Relaxed surfaces of Sc4Al2O9 (P-3c1)

Miller indices refer to the conventional cell with roughly a = 5.1 Å, c = 13.9 Å. A slab's termination, or an adsorbate's site, needn't be the most stable one. Unless it was free, the lattice is the bulk crystal's, which may come from another functional.

A (01-12) slab (12 Al, 54 O and 24 Sc atoms), relaxed in r2SCAN:
90
Lattice="5.1413 0 0 0 16.457 0 0 0 24.8748" pbc="T T F"
O 4.396 7.741 7.559
O 3.316 15.97 7.559
O 4.389 2.364 7.665
O 3.574 4.981 7.691
O 3.323 10.592 7.665
O 4.138 13.21 7.691
Sc 2.705 1.396 7.911
Sc 2.729 6.812 7.903
Sc 5.007 9.625 7.911
Sc 4.982 15.04 7.903
Al 5.031 4.032 8.159
Al 2.681 12.261 8.159
O 0.99 5.529 8.498
O 1.581 13.758 8.498
O 1.435 2.911 8.625
O 1.136 11.14 8.625
O 0.958 0.244 8.669
O 1.613 8.473 8.669
Al 0.038 1.713 9.387
Sc 2.564 4.403 9.45
Sc 0.076 7.128 9.441
Al 2.533 9.941 9.387
Sc 0.007 12.631 9.45
Sc 2.495 15.356 9.441
O 3.46 0.999 9.788
O 4.424 3.628 9.841
O 4.252 9.228 9.788
O 3.288 11.856 9.841
O 3.283 6.442 9.917
O 4.429 14.671 9.917
O 0.721 1.82 11.161
O 1.849 10.048 11.161
O 0.928 7.324 11.314
O 1.643 15.552 11.314
O 1.851 4.661 11.367
O 0.72 12.89 11.367
Sc 2.576 1.124 11.611
Sc 5.136 9.353 11.611
Sc 0.024 3.796 11.698
Al 2.589 6.475 11.674
Sc 2.547 12.024 11.698
Al 5.123 14.704 11.674
O 3.543 7.97 12.337
O 4.169 16.199 12.337
O 4.017 5.319 12.437
O 3.695 13.547 12.437
O 3.543 2.667 12.538
O 4.169 10.896 12.538
Al 2.589 4.162 13.201
Sc 0.024 6.842 13.177
Al 5.123 12.391 13.201
Sc 2.547 15.071 13.177
Sc 5.136 1.285 13.263
Sc 2.576 9.514 13.263
O 1.851 5.977 13.508
O 0.72 14.205 13.508
O 0.928 3.314 13.561
O 1.643 11.543 13.561
O 1.849 0.589 13.714
O 0.721 8.818 13.714
O 3.283 4.196 14.958
O 4.424 7.01 15.034
O 4.429 12.424 14.958
O 3.288 15.238 15.034
O 4.252 1.41 15.087
O 3.46 9.639 15.087
Sc 0.076 3.51 15.434
Sc 2.564 6.235 15.425
Sc 2.495 11.739 15.434
Sc 0.007 14.463 15.425
Al 2.533 0.697 15.488
Al 0.038 8.925 15.488
O 1.613 2.165 16.206
O 1.435 7.727 16.25
O 0.958 10.394 16.206
O 1.136 15.955 16.25
O 0.99 5.109 16.377
O 1.581 13.337 16.377
Al 5.031 6.605 16.716
Al 2.681 14.834 16.716
Sc 5.007 1.013 16.964
Sc 2.729 3.826 16.971
Sc 2.705 9.242 16.964
Sc 4.982 12.055 16.971
O 3.323 0.046 17.209
O 3.574 5.657 17.184
O 4.389 8.274 17.209
O 4.138 13.885 17.184
O 4.396 2.896 17.316
O 3.316 11.125 17.316

A (0001) slab (4 Al, 18 O and 8 Sc atoms), relaxed in r2SCAN:
30
Lattice="5.1413 0 0 -2.5706 4.4525 0 0 0 27.9995" pbc="T T F"
Sc 0 2.968 7.8
O 3.553 0.083 8.279
O 0.866 1.334 8.279
O 3.293 3.036 8.279
Al 0 0 9.241
Sc 2.571 1.484 9.506
O 1.467 0.025 10.536
O 4.387 1.258 10.536
O 1.858 3.17 10.536
Sc 0 2.968 11.406
Al 0 0 11.932
O 0.69 1.516 12.814
O -1.602 3.097 12.814
O 0.912 4.292 12.814
Sc 2.571 1.484 13.605
Sc 0 2.968 14.394
O 1.658 0.161 15.185
O 4.173 1.356 15.185
O 1.881 2.936 15.185
Al 0 0 16.068
Sc 2.571 1.484 16.594
O 0.712 1.283 17.464
O -1.816 3.194 17.464
O 1.104 4.428 17.464
Sc 0 2.968 18.493
Al 0 0 18.759
O -0.723 1.417 19.72
O 1.705 3.118 19.72
O -0.982 4.37 19.72
Sc 2.571 1.484 20.2

A (11-26) slab (24 Al, 108 O and 48 Sc atoms), relaxed in r2SCAN:
180
Lattice="8.905 0 0 0 20.7227 0 0 0 24.3234" pbc="T T F"
O 3.47 9.069 7.057
O 7.322 17.226 7.435
O 1.732 3.312 7.55
O 1.05 10.276 7.539
O 4.52 3.087 7.576
Sc 2.971 11.029 7.602
Sc 6.073 4.392 7.703
O 8.093 13.598 7.704
O 0.931 16.717 7.682
O 4.474 17.148 7.701
O 7.61 19.712 7.697
Sc 7.426 0.948 7.846
O 7.401 2.967 7.769
O 4.619 6.135 7.842
O 7.332 11.085 7.763
O 4.553 20.433 7.836
Sc 1.22 14.731 7.899
Al 8.788 18.249 7.865
Sc 5.754 18.525 7.883
Sc 2.913 4.709 8.03
O 1.46 6.271 8.041
Al 4.311 7.865 8.01
O 1.697 12.716 8.019
Sc 1.536 8.326 8.072
Al 0.084 11.788 8.061
O 4.407 12.454 8.052
Al 4.442 1.475 8.341
Sc 7.354 15.455 8.272
O 1.194 19.526 8.319
O 7.392 5.86 8.417
Sc 6.257 12.526 8.696
O 5.618 8.491 9.061
O 2.838 15.192 9.127
Sc 2.996 19.773 9.102
Sc 1.41 2.52 9.214
Al 0.095 6.008 9.24
Sc 7.451 9.609 9.188
O 5.682 14.976 9.21
O 8.759 1.096 9.275
O 6.014 1.363 9.266
O 8.859 8.089 9.338
Al 4.354 16.395 9.301
O 3.001 1.207 9.351
O 3.141 8.169 9.356
O 0.101 15.185 9.519
O 3.098 10.842 9.673
Sc 3.228 13.216 9.684
O 8.747 18.127 9.738
O 5.779 4.274 9.831
Sc 6.04 6.401 9.836
O 8.78 11.153 9.824
Sc 1.442 16.812 9.822
Sc 7.389 3.01 9.946
O 0.131 4.193 9.871
O 5.703 17.894 9.891
Al 0.131 20.062 9.864
O 2.92 4.076 9.98
O 5.925 10.897 9.995
O 3.152 17.85 9.962
Al 4.51 9.753 10.059
O 7.424 13.34 10.748
O 1.132 6.401 10.847
O 4.28 20.059 10.935
O 1.58 20.154 10.918
Sc 1.473 10.946 11.016
O 1.484 13.166 11.017
O 7.559 20.01 11.049
Sc 5.9 0.493 11.098
Al 4.41 4.123 11.143
O 7.507 6.578 11.086
O 4.543 13.099 11.138
Sc 7.312 17.817 11.127
O 4.456 6.135 11.218
Sc 2.85 7.405 11.2
Al 0.004 14.436 11.169
Sc 5.896 14.66 11.344
O 4.452 16.173 11.304
Al 8.845 7.897 11.404
O 7.525 9.256 11.379
Al 4.406 18.232 11.377
Sc 2.91 1.038 11.511
Sc 1.42 4.433 11.547
Sc 7.29 11.477 11.522
O 1.336 2.327 11.577
O 4.611 2.271 11.557
O 1.496 8.999 11.654
O 4.336 9.021 11.651
O 1.264 15.932 11.703
O 7.587 15.878 11.692
O 7.451 2.082 11.755
O 3.188 4.466 12.62
O 5.771 4.521 12.631
O 5.906 18.316 12.568
O 0.116 11.378 12.672
O 2.957 11.4 12.669
O 3.117 18.072 12.747
Sc 6.068 8.921 12.802
Sc 3.032 15.966 12.776
O 8.747 18.128 12.766
Sc 1.542 19.361 12.813
Al 0.047 2.167 12.947
O 5.833 11.143 12.944
Al 4.513 12.502 12.92
O 0.001 4.226 13.019
Sc 7.462 5.739 12.98
Sc 1.602 12.994 13.124
O 8.902 14.264 13.106
Sc 6.045 2.582 13.197
Al 4.448 5.963 13.155
O 8.815 7.3 13.186
O 5.85 13.82 13.237
Al 0.043 16.276 13.18
Sc 7.457 19.906 13.226
O 5.798 0.388 13.274
O 2.969 7.233 13.307
Sc 2.979 9.453 13.307
O 2.873 0.245 13.405
O 0.172 0.34 13.388
O 3.321 13.998 13.476
O 5.934 7.059 13.576
O 7.433 9.501 14.328
Al 8.848 10.645 14.265
O 1.533 16.323 14.344
O 1.3 2.549 14.361
O 7.655 2.505 14.432
Sc 5.968 17.389 14.377
Al 4.322 0.337 14.459
Sc 3.011 3.587 14.502
O 4.578 9.246 14.499
Sc 7.318 13.998 14.487
O 7.578 16.125 14.492
O 4.321 16.206 14.452
O 4.61 2.272 14.586
Sc 1.225 7.183 14.639
O 1.354 9.557 14.651
O 4.351 5.214 14.805
Al 0.099 4.004 15.022
O 1.311 12.229 14.968
O 4.499 12.31 14.986
O 1.451 19.191 14.972
O 4.599 19.303 15.049
O 7.675 5.423 15.114
Sc 5.907 10.79 15.135
Al 4.357 14.391 15.084
Sc 3.043 17.878 15.11
O 7.343 19.036 15.057
Sc 1.456 0.626 15.221
O 1.614 5.207 15.197
O 7.739 11.908 15.263
Sc 7.101 7.873 15.627
O 5.966 14.539 15.906
O 3.259 0.873 16.004
Al 0.01 18.924 15.983
Sc 6.003 4.944 16.051
O 2.755 7.683 16.305
O 0.045 7.945 16.271
Al 4.368 8.61 16.263
Sc 2.916 12.073 16.251
Al 0.141 12.534 16.314
O 2.993 14.128 16.283
Sc 1.54 15.69 16.294
Sc 7.603 1.874 16.44
Sc 3.232 5.668 16.425
Al 4.57 2.15 16.459
O 8.738 14.263 16.481
Sc 5.932 19.451 16.477
O 8.805 20.688 16.488
O 5.748 0.687 16.626
O 8.884 3.251 16.623
O 3.521 3.681 16.641
O 5.264 6.801 16.62
O 6.025 9.314 16.561
Sc 7.285 16.007 16.621
O 5.957 17.431 16.554
Sc 1.481 9.37 16.721
O 8.837 17.312 16.747
O 3.402 10.122 16.785
O 2.72 17.087 16.773
O 6.035 3.173 16.889
O 0.982 11.33 17.267

A (10-10) slab (12 Al, 54 O and 24 Sc atoms), relaxed in r2SCAN with the first 30 atoms held:
90
Lattice="5.1413 0 0 0 13.8396 0 0 0 27.1566" pbc="T T F"
O 3.477 1.194 11.902
O 1.665 8.114 11.902
Al 0 2.084 12.052
O 1.444 3.46 12.052
Al 0 4.836 12.052
Al 0 9.004 12.052
O 3.697 10.38 12.052
Al 0 11.755 12.052
O 3.477 5.725 12.202
O 1.665 12.645 12.202
O 4.419 3.46 13.303
O 0.722 10.38 13.303
O 0.962 5.725 13.419
O 4.179 12.645 13.419
Sc 2.571 0.37 13.536
Sc 2.571 4.308 13.536
Sc 2.571 7.29 13.536
Sc 2.571 11.228 13.536
O 0.703 1.194 13.569
O 4.439 8.114 13.569
Sc 0 2.611 15.021
O 3.273 5.725 14.988
Sc 0 6.55 15.021
Sc 0 9.531 15.021
O 1.868 12.645 14.988
Sc 0 13.47 15.021
O 3.533 1.194 15.138
O 1.609 8.114 15.138
O 1.849 3.46 15.254
O 3.293 10.38 15.254
O 3.502 3.624 7.343
O 1.639 10.544 7.343
O 1.106 1.332 7.428
O 4.035 8.252 7.428
O 0.866 5.657 7.775
O 4.276 12.577 7.775
Al 2.501 2.214 7.863
Al 2.64 9.134 7.863
Al 2.394 4.878 7.958
Al 2.747 11.798 7.958
Sc 0.102 0.369 8.761
Sc 5.04 7.289 8.761
O 1.723 3.485 8.982
Sc 4.99 4.282 8.99
O 3.487 5.774 9.002
O 3.418 10.405 8.982
Sc 0.152 11.202 8.99
O 1.654 12.694 9.002
O 3.41 1.301 9.094
O 1.731 8.221 9.094
O 0.696 5.663 10.517
O 4.446 12.582 10.517
O 0.984 1.189 10.646
Sc 2.492 6.588 10.609
O 4.157 8.109 10.646
Sc 2.649 13.508 10.609
Sc 2.545 2.597 10.655
Sc 2.596 9.517 10.655
O 4.394 3.47 10.793
O 0.748 10.389 10.793
O 0.938 1.136 16.329
O 4.203 8.055 16.329
Al 2.544 4.862 16.412
Al 2.598 11.782 16.412
Al 2.579 2.075 16.479
O 3.931 3.492 16.499
Al 2.562 8.995 16.479
O 1.21 10.412 16.499
O 0.853 5.624 16.634
O 4.288 12.543 16.634
O 3.48 5.691 17.763
O 1.661 12.611 17.763
O 1.599 3.179 17.884
O 3.542 10.099 17.884
O 3.559 1.385 17.976
O 1.583 8.305 17.976
Sc 0.091 0.27 18.08
Sc 5.024 4.243 18.129
Sc 5.05 7.189 18.08
Sc 0.117 11.163 18.129
O 0.815 5.721 19.307
O 4.326 12.64 19.307
Sc 2.549 2.3 19.351
Sc 2.592 9.22 19.351
Sc 2.759 5.766 19.581
Sc 2.382 12.685 19.581
O 1.416 0.662 19.729
O 3.725 7.582 19.729
O 3.655 3.925 19.8
O 1.487 10.845 19.8

A (01-12) slab (20 Al, 90 O and 40 Sc atoms), relaxed in r2SCAN with the first 58 atoms held:
150
Lattice="5.1413 0 0 0 16.457 0 0 0 32.3635" pbc="T T F"
O 3.533 2.674 12.514
O 4.179 10.903 12.514
Al 2.571 4.162 13.182
Sc 0 6.835 13.226
Al 0 12.39 13.182
Sc 2.571 15.064 13.226
Sc 0 1.295 13.262
Sc 2.571 9.523 13.262
O 0.906 3.333 13.537
O 1.849 5.996 13.489
O 1.665 11.561 13.537
O 0.722 14.224 13.489
O 1.868 0.584 13.68
O 0.703 8.813 13.68
O 3.273 4.234 14.939
O 4.439 12.463 14.939
O 4.235 1.486 15.082
O 4.419 7.051 15.13
O 3.477 9.714 15.082
O 3.293 15.28 15.13
Al 2.571 0.657 15.437
Sc 0 3.524 15.357
Sc 2.571 6.212 15.393
Al 0 8.885 15.437
Sc 2.571 11.752 15.357
Sc 0 14.44 15.393
O 1.609 2.144 16.105
O 0.962 10.373 16.105
O 1.444 7.728 16.182
O 1.126 15.957 16.182
O 0.962 5.083 16.258
O 1.609 13.312 16.258
Al 0 6.571 16.926
Al 2.571 14.8 16.926
Sc 0 1.016 16.971
Sc 2.571 3.704 17.006
Sc 2.571 9.245 16.971
Sc 0 11.933 17.006
O 3.293 0.176 17.234
O 4.419 8.405 17.234
O 3.477 5.742 17.282
O 4.235 13.97 17.282
O 4.439 2.994 17.425
O 3.273 11.222 17.425
O 0.703 6.644 18.683
O 1.868 14.872 18.683
O 1.665 3.895 18.826
O 0.906 12.124 18.826
O 0.722 1.232 18.874
O 1.849 9.461 18.874
Sc 2.571 0.392 19.137
Sc 2.571 5.933 19.102
Sc 0 8.621 19.137
Sc 0 14.161 19.102
Al 0 3.066 19.182
Al 2.571 11.294 19.182
O 4.179 4.554 19.85
O 3.533 12.782 19.85
O 4.39 7.736 7.556
O 3.322 15.964 7.556
O 4.39 2.358 7.655
O 3.566 4.98 7.688
O 3.322 10.587 7.655
O 4.146 13.208 7.688
Sc 2.709 1.389 7.911
Sc 2.721 6.81 7.901
Sc 5.003 9.618 7.911
Sc 4.991 15.039 7.901
Al 5.023 4.027 8.15
Al 2.689 12.256 8.15
O 0.981 5.523 8.494
O 1.589 13.752 8.494
O 1.432 2.904 8.626
O 1.138 11.132 8.626
O 0.966 0.239 8.672
O 1.605 8.467 8.672
Al 0.043 1.707 9.385
Sc 2.554 4.402 9.446
Sc 0.065 7.119 9.443
Al 2.528 9.936 9.385
Sc 0.017 12.63 9.446
Sc 2.505 15.348 9.443
O 3.468 0.989 9.785
O 4.414 3.624 9.828
O 4.244 9.218 9.785
O 3.298 11.852 9.828
O 3.27 6.443 9.919
O 4.442 14.671 9.919
O 0.72 1.819 11.162
O 1.851 10.048 11.162
O 0.901 7.312 11.321
O 1.67 15.541 11.321
O 1.845 4.66 11.364
O 0.726 12.889 11.364
Sc 2.575 1.107 11.608
Sc 5.137 9.335 11.608
Sc 0.007 3.804 11.678
Al 2.57 6.482 11.677
Sc 2.563 12.033 11.678
Al 0.001 14.711 11.677
O 4.011 5.325 12.441
O 3.529 7.97 12.359
O 3.701 13.553 12.441
O 4.183 16.198 12.359
O 3.701 1.903 19.923
O 4.011 10.132 19.923
O 3.529 7.487 20.005
O 4.183 15.715 20.005
Al 0.001 0.746 20.686
Sc 2.563 3.424 20.686
Al 2.57 8.974 20.686
Sc 0.007 11.652 20.686
Sc 5.137 6.121 20.756
Sc 2.575 14.349 20.756
O 0.726 2.568 21
O 0.901 8.144 21.042
O 1.845 10.796 21
O 1.67 16.373 21.042
O 1.851 5.408 21.202
O 0.72 13.637 21.202
O 4.442 0.785 22.445
O 3.27 9.013 22.445
O 3.298 3.604 22.535
O 4.414 11.833 22.535
O 4.244 6.238 22.579
O 3.468 14.467 22.579
Sc 2.505 0.109 22.92
Sc 0.017 2.826 22.917
Sc 0.065 8.337 22.92
Sc 2.554 11.054 22.917
Al 2.528 5.521 22.979
Al 0.043 13.749 22.979
O 1.138 4.324 23.738
O 1.605 6.989 23.692
O 1.432 12.553 23.738
O 0.966 15.218 23.692
O 1.589 1.705 23.87
O 0.981 9.933 23.87
Al 2.689 3.2 24.214
Al 5.023 11.429 24.214
Sc 4.991 0.417 24.462
Sc 5.003 5.839 24.452
Sc 2.721 8.646 24.462
Sc 2.709 14.067 24.452
O 4.146 2.248 24.676
O 3.322 4.87 24.708
O 3.566 10.477 24.676
O 4.39 13.098 24.708
O 4.39 7.721 24.807
O 3.322 15.949 24.807
